Relaxed surfaces of Ti2InN (P63/mmc)

Miller indices refer to the conventional cell with roughly a = 3.1 Å, c = 14.0 Å. A slab's termination, or an adsorbate's site, needn't be the most stable one. Unless it was free, the lattice is the bulk crystal's, which may come from another functional.

A (10-10) slab (8 In, 8 N and 16 Ti atoms), relaxed in r2SCAN:
32
Lattice="3.0676 0 0 0 14.0357 0 0 0 26.212" pbc="T T F"
In 1.534 3.509 7.309
Ti 0 1.175 8.446
Ti 0 5.843 8.446
N 1.534 0.017 9.101
N 1.534 7.001 9.101
Ti 0 8.039 10.024
Ti 0 13.014 10.024
In 0 3.509 10.093
In 1.534 10.527 10.552
Ti 1.534 1.164 10.953
Ti 1.534 5.854 10.953
N 0 0.017 11.804
N 0 7.001 11.804
Ti 1.534 8.131 12.654
Ti 1.534 12.922 12.654
In 1.534 3.509 12.845
In 0 10.527 13.367
Ti 0 1.113 13.558
Ti 0 5.904 13.558
N 1.534 7.035 14.408
N 1.534 14.019 14.408
Ti 0 8.182 15.259
Ti 0 12.872 15.259
In 0 3.509 15.66
In 1.534 10.527 16.119
Ti 1.534 1.022 16.188
Ti 1.534 5.996 16.188
N 0 7.035 17.111
N 0 14.018 17.111
Ti 1.534 8.192 17.766
Ti 1.534 12.861 17.766
In 0 10.527 18.903

A (0001) slab (2 In, 2 N and 4 Ti atoms), relaxed in r2SCAN with the first 3 atoms held:
8
Lattice="3.0676 0 0 -1.5338 2.6566 0 0 0 26.3456" pbc="T T F"
In 1.534 0.886 11.978
Ti 0 1.771 14.368
N 0 0 15.487
Ti 1.534 0.886 7.374
N 0 0 8.471
Ti 0 1.771 9.579
Ti 1.534 0.886 16.614
In 0 1.771 19.05

A (10-11) slab (8 In, 8 N and 16 Ti atoms), relaxed in r2SCAN with the first 13 atoms held:
32
Lattice="3.0676 0 0 1.5338 14.2849 0 0 0 26.0017" pbc="T T F"
N 3.068 5.907 11.038
In 1.534 2.295 11.256
Ti 1.534 14.067 11.682
Ti 1.534 6.842 12.117
N 3.068 12.803 12.344
Ti 3.068 4.479 12.571
Ti 1.534 11.539 13.006
In 3.068 9.026 13.431
N 1.534 5.413 13.649
In 3.068 1.801 13.866
Ti 3.068 13.573 14.292
Ti 3.068 6.348 14.727
N 1.534 12.309 14.954
Ti 3.068 5.418 7.663
In 3.068 2.623 8.397
N 1.534 6.457 8.421
Ti 1.534 0.228 9.241
Ti 3.068 7.285 9.533
N 1.534 13.254 9.679
Ti 1.534 4.915 9.956
Ti 3.068 12.081 10.414
In 1.534 9.568 10.599
Ti 1.534 4.013 15.228
Ti 3.068 11.028 15.593
In 1.534 8.518 16.055
N 3.068 4.905 16.304
In 1.534 1.276 16.629
Ti 1.534 13.003 16.88
Ti 1.534 5.897 17.189
N 3.068 11.817 17.623
Ti 1.534 10.552 18.051
In 3.068 8.013 18.756

A (20-21) slab (16 In, 16 N and 32 Ti atoms), relaxed in r2SCAN with the first 28 atoms held:
64
Lattice="3.0676 0 0 1.5338 28.1967 0 0 0 27.0376" pbc="T T F"
Ti 1.534 19.429 11.317
In 1.534 2.909 11.533
N 3.068 13.473 11.643
In 1.534 24.036 11.753
Ti 1.534 7.516 11.969
Ti 3.068 0.446 12.189
N 3.068 20.459 12.304
Ti 1.534 12.275 12.419
Ti 3.068 5.205 12.64
In 1.534 16.883 12.855
N 3.068 27.446 12.965
In 3.068 9.812 13.076
Ti 1.534 21.49 13.291
Ti 3.068 14.42 13.512
N 1.534 6.236 13.627
Ti 1.534 26.249 13.742
Ti 3.068 19.178 13.962
In 3.068 2.659 14.178
N 1.534 13.222 14.288
In 3.068 23.786 14.398
Ti 3.068 7.266 14.614
Ti 1.534 0.196 14.834
N 1.534 20.209 14.949
Ti 3.068 12.025 15.064
Ti 1.534 4.955 15.284
In 3.068 16.632 15.5
N 1.534 27.196 15.61
In 1.534 9.562 15.72
In 1.534 17.424 7.475
Ti 3.068 5.681 7.685
N 1.534 6.79 8.34
Ti 3.068 14.948 8.403
In 3.068 2.956 8.669
Ti 3.068 19.68 8.849
N 1.534 13.731 8.949
Ti 3.068 7.716 9.372
N 1.534 20.781 9.618
Ti 1.534 0.638 9.729
Ti 3.068 12.614 9.781
Ti 1.534 5.393 10.006
In 1.534 10.109 10.195
In 3.068 17.153 10.195
N 1.534 27.614 10.281
Ti 3.068 21.698 10.664
Ti 1.534 14.698 10.9
N 3.068 6.476 11.008
Ti 3.068 26.523 11.129
Ti 3.068 21.26 15.912
Ti 1.534 14.124 16.136
N 3.068 5.951 16.291
Ti 3.068 25.978 16.361
Ti 1.534 18.978 16.585
In 1.534 2.386 16.976
N 3.068 13.02 16.99
Ti 1.534 7.022 17.079
In 1.534 23.526 17.058
Ti 1.534 11.79 17.529
Ti 1.534 28.059 17.465
N 3.068 19.904 17.622
N 3.068 26.946 18.313
In 3.068 9.297 18.443
Ti 1.534 21.003 18.392
Ti 1.534 25.727 18.857
In 3.068 23.25 19.778
